Relaxed surfaces of Au2Zn3 (Cmcm)

Miller indices refer to the conventional cell with roughly a = 13.8 Å, b = 4.8 Å, c = 4.5 Å. A slab's termination, or an adsorbate's site, needn't be the most stable one. Unless it was free, the lattice is the bulk crystal's, which may come from another functional.

A (010) slab (20 Au and 30 Zn atoms), relaxed in r2SCAN+rVV10 with the first 14 atoms held:
50
Lattice="4.5668 0 0 0 13.7654 0 0 0 24.4551" pbc="T T F"
Zn 3.425 2.774 10.146
Zn 3.425 10.991 10.146
Zn 1.142 2.774 11.909
Zn 1.142 10.991 11.909
Zn 1.142 0 11.953
Au 1.142 5.45 11.985
Au 1.142 8.315 11.985
Au 3.425 1.433 12.47
Zn 3.425 4.109 12.546
Zn 3.425 6.883 12.502
Zn 3.425 9.657 12.546
Au 3.425 12.333 12.47
Zn 1.142 4.109 14.309
Zn 1.142 9.657 14.309
Zn 1.142 2.762 7.164
Zn 1.142 11.003 7.164
Zn 1.142 0 7.254
Au 1.142 5.447 7.27
Au 1.142 8.318 7.27
Zn 3.425 4.113 7.416
Zn 3.425 9.652 7.416
Au 3.425 1.452 7.527
Zn 3.425 6.883 7.467
Au 3.425 12.313 7.527
Au 1.142 1.442 9.611
Zn 1.142 4.109 9.562
Zn 1.142 6.883 9.597
Zn 1.142 9.656 9.562
Au 1.142 12.324 9.611
Zn 3.425 0 10.021
Au 3.425 5.439 10.007
Au 3.425 8.326 10.007
Au 1.142 1.444 14.448
Zn 1.142 6.883 14.434
Au 1.142 12.322 14.448
Au 3.425 5.441 14.845
Au 3.425 8.324 14.845
Zn 3.425 0 14.858
Zn 3.425 2.773 14.893
Zn 3.425 10.992 14.893
Au 1.142 5.43 16.928
Au 1.142 8.335 16.928
Zn 1.142 0 16.988
Zn 1.142 2.769 17.04
Zn 1.142 10.996 17.04
Au 3.425 1.436 17.185
Zn 3.425 6.883 17.201
Au 3.425 12.33 17.185
Zn 3.425 4.12 17.291
Zn 3.425 9.645 17.291

A (001) slab (12 Au and 18 Zn atoms), relaxed in r2SCAN+rVV10:
30
Lattice="4.7995 0 0 2.3997 6.8827 0 0 0 25.637" pbc="T T F"
Zn 1.451 2.753 6.935
Zn 3.851 4.13 6.935
Zn 1.438 0 7.032
Au 3.801 1.458 7.046
Au 6.201 5.425 7.046
Zn 3.348 0 9.348
Au 0.977 1.442 9.378
Zn 3.299 2.779 9.36
Zn 5.699 4.103 9.36
Au 3.377 5.441 9.378
Zn 1.473 0 11.668
Au 3.845 1.434 11.67
Zn 1.517 2.771 11.677
Zn 3.917 4.112 11.677
Au 6.244 5.448 11.67
Zn 3.327 0 13.969
Au 0.955 1.434 13.967
Zn 3.282 2.771 13.96
Zn 5.682 4.112 13.96
Au 3.355 5.448 13.967
Zn 1.452 0 16.289
Au 3.822 1.442 16.259
Zn 1.5 2.779 16.277
Zn 3.9 4.103 16.277
Au 6.222 5.441 16.259
Zn 3.362 0 18.605
Au 0.999 1.458 18.592
Au 3.398 5.425 18.592
Zn 3.349 2.753 18.702
Zn 5.748 4.13 18.702

A (110) slab (12 Au and 18 Zn atoms), relaxed in r2SCAN+rVV10 with the first 10 atoms held:
30
Lattice="4.5668 0 0 0 7.289 0 0 0 26.9597" pbc="T T F"
Au 1.142 4.672 11.642
Zn 3.425 6.194 11.658
Zn 1.142 2.12 12.451
Zn 3.425 3.589 12.613
Au 3.425 1.037 13.422
Zn 1.142 6.804 13.406
Zn 1.142 4.17 14.278
Au 3.425 5.621 14.365
Au 1.142 1.668 15.231
Zn 3.425 3.119 15.318
Au 1.142 3.017 7.209
Zn 3.425 4.321 7.275
Zn 3.425 1.726 7.481
Zn 1.142 0.489 7.936
Au 3.425 6.624 8.594
Zn 1.142 5.208 8.738
Zn 1.142 2.613 9.822
Au 3.425 3.981 9.928
Zn 3.425 1.436 10.603
Au 1.142 0.067 10.666
Zn 3.425 0.499 16.187
Au 1.142 6.283 16.266
Zn 1.142 3.727 16.931
Zn 3.425 5.16 17.07
Au 3.425 2.62 17.996
Zn 1.142 1.146 18.151
Au 3.425 7.186 18.837
Zn 1.142 6.067 19.381
Au 1.142 3.521 19.566
Zn 3.425 4.712 19.787

A (021) slab (20 Au and 30 Zn atoms), relaxed in r2SCAN+rVV10:
50
Lattice="8.6015 0 0 2.4132 8.2561 0 0 0 24.3425" pbc="T T F"
Au 0.957 1.201 7.632
Au 5.495 1.702 7.623
Au 7.839 3.46 7.623
Au 9.594 7.675 7.632
Zn 3.311 0.194 7.665
Zn 3.152 2.719 7.739
Zn 9.9 5.132 7.665
Zn 7.521 5.993 7.739
Zn 3.411 6.924 7.901
Zn 5.44 4.218 8.047
Zn 7.542 1.414 9.348
Zn 1.154 3.124 9.385
Au 3.236 4.754 9.358
Au 5.543 6.484 9.358
Zn 7.692 8.025 9.385
Au 5.334 1.974 10.826
Au 7.623 3.691 10.826
Zn 3.192 0.372 10.886
Zn 9.762 5.297 10.886
Zn 3.401 6.938 10.93
Au 0.796 1.337 11.326
Zn 2.941 2.965 11.327
Zn 5.145 4.611 11.313
Zn 7.344 6.265 11.327
Au 9.508 7.867 11.326
Zn 5.01 0.204 13.015
Zn 7.209 1.858 13.029
Zn 9.413 3.505 13.015
Au 2.956 5.133 13.016
Au 5.259 6.859 13.016
Zn 2.764 7.788 13.413
Zn 2.592 1.173 13.456
Au 4.73 2.779 13.517
Au 7.02 4.495 13.517
Zn 9.162 6.097 13.456
Au 0.516 1.715 14.985
Zn 2.598 3.345 14.958
Zn 4.812 5.056 14.994
Zn 7.075 6.701 14.958
Au 9.223 8.242 14.985
Zn 6.914 2.252 16.296
Zn 2.754 7.801 16.442
Zn 4.833 0.477 16.604
Zn 9.201 3.751 16.604
Zn 2.454 1.337 16.678
Au 4.514 3.01 16.72
Au 6.859 4.767 16.72
Au 2.796 5.269 16.71
Zn 9.043 6.276 16.678
Au 5.173 7.051 16.71
